Relaxed crystal structures

BeV2O6 (C2), relaxed in r2SCAN:
{"group": "C2", "cell": {"a": 8.42, "b": 5.364, "c": 5.562, "beta": 91.75}, "sites": [["Be", "2a", 0, 0.47, 0], ["V", "4c", 0.2256, 0.7553, 0.6764], ["O", "4c", 0.1463, 0.2968, 0.0961], ["O", "4c", 0.0574, 0.6423, 0.7791], ["O", "4c", 0.8091, 0.0399, 0.4745]]}

B2TeO6 (R-3), relaxed in r2SCAN:
{"group": "R-3", "cell": {"a": 4.747, "c": 16.074}, "sites": [["Te", "3a", 0, 0, 0], ["B", "6c", 0, 0, 0.2658], ["O", "18f", 0.2898, 0.3579, 0.9308]]}

La2TeO6 (P321), relaxed in r2SCAN:
{"group": "P321", "cell": {"a": 9.367, "c": 5.521}, "sites": [["La", "3e", 0.395, 0, 0], ["La", "3f", 0.7312, 0, 0.5], ["Te", "1a", 0, 0, 0], ["Te", "2d", "1/3", "2/3", 0.4856], ["O", "6g", 0.1276, 0.9392, 0.7934], ["O", "6g", 0.409, 0.5499, 0.6884], ["O", "6g", 0.2364, 0.7634, 0.279]]}

La2TeO6 (P21), relaxed in r2SCAN:
{"group": "P2_1", "cell": {"a": 16.202, "b": 9.38, "c": 5.507, "beta": 90.14}, "sites": [["La", "2a", 0.2541, 0.395, 0.0116], ["La", "2a", 0.4506, 0.8118, 0.0023], ["La", "2a", 0.0552, 0.8022, 0.0007], ["La", "2a", 0.2577, 0.7316, 0.5181], ["La", "2a", 0.1113, 0.1286, 0.5154], ["La", "2a", 0.3795, 0.1482, 0.5221], ["Te", "2a", 0.2491, 0.0017, 0.9821], ["Te", "2a", 0.5758, 0.0026, 0.4805], ["Te", "2a", 0.9109, 0.0011, 0.5038], ["O", "2a", 0.2291, 0.1654, 0.7706], ["O", "2a", 0.3415, 0.9543, 0.7727], ["O", "2a", 0.1792, 0.8911, 0.7641], ["O", "2a", 0.2929, 0.1502, 0.1829], ["O", "2a", 0.2998, 0.8562, 0.1747], ["O", "2a", 0.1504, -0.005, 0.1738], ["O", "2a", 0.5218, 0.1308, 0.703], ["O", "2a", 0.6769, 0.0134, 0.6654], ["O", "2a", 0.5433, 0.8438, 0.6778], ["O", "2a", 0.9736, 0.1359, 0.312], ["O", "2a", 0.8177, 0.0302, 0.288], ["O", "2a", 0.9508, 0.8471, 0.2985], ["O", "2a", 0.6191, 0.8642, 0.2478], ["O", "2a", 0.475, 0.0038, 0.2926], ["O", "2a", 0.6212, 0.15, 0.2777], ["O", "2a", 0.8571, 0.8544, 0.6931], ["O", "2a", 0.0055, -0.0058, 0.7204], ["O", "2a", 0.8635, 0.1484, 0.7093]]}

Y2WO6 (C2/c), relaxed in r2SCAN:
{"group": "C2/c", "cell": {"a": 16.26, "b": 11.027, "c": 5.355, "beta": 107.75}, "sites": [["Y", "4e", 0, 0.1064, 0.25], ["Y", "4e", 0, 0.634, 0.25], ["Y", "8f", 0.1705, 0.1151, 0.8821], ["W", "8f", 0.1534, 0.3548, 0.4362], ["O", "8f", 0.0752, 0.2366, 0.5784], ["O", "8f", 0.0795, 0.467, 0.4844], ["O", "8f", 0.0917, 0.0173, 0.0778], ["O", "8f", 0.104, 0.2802, 0.1219], ["O", "8f", 0.2312, 0.2938, 0.737], ["O", "8f", 0.2344, 0.4492, 0.362]]}

La2TeO6 (P2/c), relaxed in r2SCAN:
{"group": "P2/c", "cell": {"a": 7.954, "b": 5.687, "c": 11.927, "beta": 102.09}, "sites": [["La", "2e", 0, 0.1882, 0.25], ["La", "2f", 0.5, 0.2429, 0.25], ["La", "4g", 0.2813, 0.3007, 0.926], ["Te", "4g", 0.2325, 0.2445, 0.6166], ["O", "4g", -0.0076, 0.1309, 0.885], ["O", "4g", 0.1536, 0.3393, 0.4592], ["O", "4g", 0.2009, 0.4888, 0.2158], ["O", "4g", 0.2908, 0.0621, 0.7643], ["O", "4g", 0.3484, 0.0235, 0.0707], ["O", "4g", 0.4395, 0.4325, 0.6091]]}

La2TeO6 (P321), relaxed in r2SCANh:
{"group": "P321", "cell": {"a": 9.35, "c": 5.509}, "sites": [["La", "3e", 0.3946, 0, 0], ["La", "3f", 0.7306, 0, 0.5], ["Te", "1a", 0, 0, 0], ["Te", "2d", "1/3", "2/3", 0.4855], ["O", "6g", 0.0619, 0.1882, 0.7946], ["O", "6g", 0.1413, 0.5906, 0.6877], ["O", "6g", 0.2367, 0.7632, 0.2796]]}

La2TeO6 (P21), relaxed in r2SCAN:
{"group": "P2_1", "cell": {"a": 9.307, "b": 5.543, "c": 15.945, "beta": 90.97}, "sites": [["La", "2a", 0.0019, 0, 0.4107], ["La", "2a", 0.0293, 0.5129, 0.2284], ["La", "2a", 0.1448, 0.5272, 0.9651], ["La", "2a", 0.3233, 0.9626, 0.6066], ["La", "2a", 0.371, 0.9461, 0.2912], ["La", "2a", 0.4669, 0.9786, 0.904], ["Te", "2a", 0.2333, 0.4661, 0.4183], ["Te", "2a", 0.2483, 0.0359, 0.0873], ["Te", "2a", 0.2585, 0.4693, 0.7578], ["O", "2a", 0.0272, 0.4265, 0.4419], ["O", "2a", 0.1024, 0.9306, 0.0082], ["O", "2a", 0.1073, 0.2811, 0.1123], ["O", "2a", 0.1268, 0.3158, 0.8329], ["O", "2a", 0.1271, 0.7064, 0.7087], ["O", "2a", 0.1658, 0.7257, 0.3442], ["O", "2a", 0.1725, 0.2526, 0.6734], ["O", "2a", 0.1933, 0.2592, 0.3218], ["O", "2a", 0.2046, 0.8137, 0.1745], ["O", "2a", 0.2308, 0.6652, 0.5152], ["O", "2a", 0.2788, 0.177, 0.4762], ["O", "2a", 0.2947, 0.6868, 0.8493], ["O", "2a", 0.3337, 0.2505, 0.0046], ["O", "2a", 0.3655, 0.7867, 0.0355], ["O", "2a", 0.3871, 0.1728, 0.1628], ["O", "2a", 0.3965, 0.6078, 0.6828], ["O", "2a", 0.4084, 0.2363, 0.7816], ["O", "2a", 0.4226, 0.5535, 0.385]]}

La2TeO6 (P1), relaxed in r2SCAN:
{"group": "P1", "cell": {"a": 19.155, "b": 9.398, "c": 5.521, "alpha": 90.03, "beta": 90.95, "gamma": 75.92}, "sites": [["La", "1a", 0, 0.605, 0.005], ["La", "1a", -0.0008, 0.2814, 0.5115], ["La", "1a", 0.613, 0.2893, 0.0401], ["La", "1a", 0.3894, 0.9005, 0.9691], ["La", "1a", 0.5609, -0.0095, 0.4865], ["La", "1a", 0.4413, 0.5491, 0.523], ["La", "1a", 0.672, 0.5509, 0.5411], ["La", "1a", 0.3289, 0.2211, 0.4676], ["La", "1a", 0.7247, 0.8419, 1.0042], ["La", "1a", 0.277, 0.5636, 0.0033], ["La", "1a", 0.8374, 0.3008, 0.0355], ["La", "1a", 0.1655, 0.1362, 0.9769], ["La", "1a", 0.8903, 0.9259, 0.5043], ["La", "1a", 0.1133, 0.8143, 0.5066], ["Te", "1a", 0.0019, -0.0026, 0.9999], ["Te", "1a", 0.5655, 0.7024, 0.0463], ["Te", "1a", 0.4364, 0.2663, 0.9635], ["Te", "1a", 0.7176, 0.1359, 0.5582], ["Te", "1a", 0.2857, 0.85, 0.4515], ["Te", "1a", 0.8502, 0.5824, 0.4992], ["Te", "1a", 0.15, 0.4304, 0.506], ["O", "1a", 0.5024, 0.873, 0.1786], ["O", "1a", 0.4997, 0.374, 0.8316], ["O", "1a", 0.6378, 0.7539, 0.2637], ["O", "1a", 0.3641, 0.389, 0.7453], ["O", "1a", 0.6328, 0.5263, 0.9418], ["O", "1a", 0.3689, 0.1574, 0.0678], ["O", "1a", 0.4887, 0.6945, 0.8259], ["O", "1a", 0.5133, 0.1828, 0.1845], ["O", "1a", 0.5447, 0.576, 0.2965], ["O", "1a", 0.4576, 0.1189, 0.7141], ["O", "1a", 0.6098, 0.7977, 0.7975], ["O", "1a", 0.3917, 0.4057, 0.2117], ["O", "1a", 0.7783, 0.9674, 0.7111], ["O", "1a", 0.2254, 0.7403, 0.3003], ["O", "1a", 0.6434, 0.0891, 0.7601], ["O", "1a", 0.3598, 0.7302, 0.2496], ["O", "1a", 0.6534, 0.3142, 0.4415], ["O", "1a", 0.3496, 0.9656, 0.5672], ["O", "1a", 0.7966, 0.1444, 0.3549], ["O", "1a", 0.2072, 0.937, 0.6553], ["O", "1a", 0.7381, 0.2642, 0.8115], ["O", "1a", 0.2645, -0.0012, 0.1986], ["O", "1a", 0.675, 0.0406, 0.3009], ["O", "1a", 0.3282, 0.7127, 0.7092], ["O", "1a", 0.787, 0.4868, 0.322], ["O", "1a", 0.2131, 0.2716, 0.6831], ["O", "1a", 0.9265, 0.4922, 0.2694], ["O", "1a", 0.0736, 0.421, 0.7383], ["O", "1a", 0.8238, 0.7537, 0.2943], ["O", "1a", 0.1786, 0.5741, 0.7098], ["O", "1a", 0.9111, 0.6815, 0.6778], ["O", "1a", 0.0903, 0.592, 0.3278], ["O", "1a", 0.7717, 0.641, 0.7214], ["O", "1a", 0.2284, 0.4071, 0.2809], ["O", "1a", 0.8905, 0.4106, 0.7024], ["O", "1a", 0.1078, 0.2993, 0.3072], ["O", "1a", 0.018, 0.8313, 0.7827], ["O", "1a", 0.9166, 0.0817, 0.8135], ["O", "1a", 0.0546, 0.0906, 0.7758], ["O", "1a", 0.9808, 0.8503, 0.2124], ["O", "1a", 0.9524, 0.1443, 0.2257], ["O", "1a", 0.0895, 0.9812, 0.1794]]}
